Relaxed surfaces of Ta2Sn (I4/mmm)

Miller indices refer to the conventional cell with roughly a = 3.6 Å, c = 9.1 Å. A slab's termination, or an adsorbate's site, needn't be the most stable one. Unless it was free, the lattice is the bulk crystal's, which may come from another functional.

A (110) slab (3 Sn and 6 Ta atoms), relaxed in r2SCAN:
9
Lattice="5.0114 0 0 -2.5057 4.5314 0 0 0 19.9114" pbc="T T F"
Sn 0 0 7.095
Ta 2.506 1.542 7.592
Ta 0 2.989 7.592
Sn 2.506 0 9.956
Ta 0 1.565 9.956
Ta 2.506 2.966 9.956
Ta 2.506 1.542 12.319
Ta 0 2.989 12.319
Sn 0 0 12.817

A (110) slab with O added as an adsorbate (1 O, 3 Sn and 6 Ta atoms), relaxed in r2SCAN with the first 6 atoms held:
10
Lattice="5.0114 0 0 -2.5057 4.5314 0 0 0 19.9114" pbc="T T F"
Sn 0 0 5.845
Ta 2.506 1.542 6.342
Ta 0 2.989 6.342
Sn 2.506 0 8.706
Ta 0 1.565 8.706
Ta 2.506 2.966 8.706
Ta 2.474 1.501 11.151
Ta 0.026 3.035 11.15
Sn 5.008 0.002 11.302
O 3.757 2.267 12.369
